Relaxed crystal structures

CsRaI3 (Cmcm), relaxed in r2SCAN+rVV10:
{"group": "Cmcm", "cell": {"a": 5.134, "b": 15.91, "c": 12.949}, "sites": [["Cs", "4c", 0, 0.2478, 0.25], ["Ra", "4a", 0, 0, 0], ["I", "4c", 0, 0.9237, 0.25], ["I", "8f", 0, 0.3545, 0.5567]]}

RaI2 (Pnma), relaxed in r2SCAN+rVV10:
{"group": "Pnma", "cell": {"a": 9.021, "b": 5.398, "c": 10.922}, "sites": [["Ra", "4c", 0.2479, 0.25, 0.1215], ["I", "4c", 0.1439, 0.25, 0.4319], ["I", "4c", 0.0297, 0.25, 0.8292]]}

RaPtI6 (R-3), relaxed in r2SCAN+rVV10:
{"group": "R-3", "cell": {"a": 10.691, "c": 9.089}, "sites": [["Ra", "3a", 0, 0, 0], ["Pt", "3b", 0, 0, 0.5], ["I", "18f", 0.4405, 0.1666, 1.0089]]}

RaNiI6 (R-3m), relaxed in r2SCAN+rVV10:
{"group": "R-3m", "cell": {"a": 10.752, "c": 8.766}, "sites": [["Ra", "3a", 0, 0, 0], ["Ni", "3b", 0, 0, 0.5], ["I", "18h", 0.1181, 0.8819, 0.6702]]}

RaNiI6 (R-3), no spin, relaxed in r2SCAN+rVV10:
{"group": "R-3", "cell": {"a": 10.628, "c": 8.866}, "sites": [["Ra", "3a", 0, 0, 0], ["Ni", "3b", 0, 0, 0.5], ["I", "18f", 0.4384, 0.1776, 0.0053]]}

RaPdI6 (R-3), relaxed in r2SCAN+rVV10:
{"group": "R-3", "cell": {"a": 10.74, "c": 8.999}, "sites": [["Ra", "3a", 0, 0, 0], ["Pd", "3b", 0, 0, 0.5], ["I", "18f", 0.4372, 0.172, 0.0105]]}

RaPtI6 (F-43m), relaxed in r2SCAN+rVV10:
{"group": "F-43m", "cell": {"a": 11.009}, "sites": [["Pt", "4a", 0, 0, 0], ["Ra", "4c", 0.25, 0.25, 0.25], ["I", "24f", 0.2431, 0, 0]]}

RaPtI6 (C2/c), relaxed in r2SCAN+rVV10:
{"group": "C2/c", "cell": {"a": 13.198, "b": 7.057, "c": 12.918, "beta": 98.76}, "sites": [["Ra", "4e", 0, 0.0609, 0.25], ["Pt", "4c", 0.25, 0.25, 0], ["I", "8f", 0.3537, 0.5687, 0.9706], ["I", "8f", 0.1954, 0.4008, 0.1751], ["I", "8f", 0.4228, 0.1121, 0.1118]]}

RaSiI6 (C2/c), relaxed in r2SCAN+rVV10:
{"group": "C2/c", "cell": {"a": 13.347, "b": 7.031, "c": 12.882, "beta": 98.63}, "sites": [["Ra", "4e", 0, 0.0602, 0.25], ["Si", "4c", 0.25, 0.25, 0], ["I", "8f", 0.3545, 0.5694, 0.9717], ["I", "8f", 0.1984, 0.3983, 0.173], ["I", "8f", 0.4214, 0.1074, 0.1119]]}

RaPdI4 (P21/c), relaxed in r2SCAN+rVV10:
{"group": "P2_1/c", "cell": {"a": 7.883, "b": 6.577, "c": 10.923, "beta": 125.55}, "sites": [["Pd", "2a", 0, 0, 0], ["Ra", "2d", 0.5, 0, 0.5], ["I", "4e", 0.4021, -0.0082, 0.1272], ["I", "4e", 0.9664, 0.3017, 0.8278]]}

RaPtI6 (P42/m), relaxed in r2SCAN+rVV10:
{"group": "P4_2/m", "cell": {"a": 7.509, "c": 11.671}, "sites": [["Ra", "2e", 0, 0, 0.25], ["Pt", "2c", 0, 0.5, 0], ["I", "4i", 0, 0.5, 0.2303], ["I", "4j", 0.2043, 0.2058, 0], ["I", "4j", 0.7085, 0.292, 0]]}

RaPtI6 (R-3), relaxed in r2SCAN+rVV10:
{"group": "R-3", "cell": {"a": 7.393, "c": 20.861}, "sites": [["Ra", "3a", 0, 0, 0], ["Pt", "3b", 0, 0, 0.5], ["I", "18f", 0.4102, 0.414, 0.0933]]}
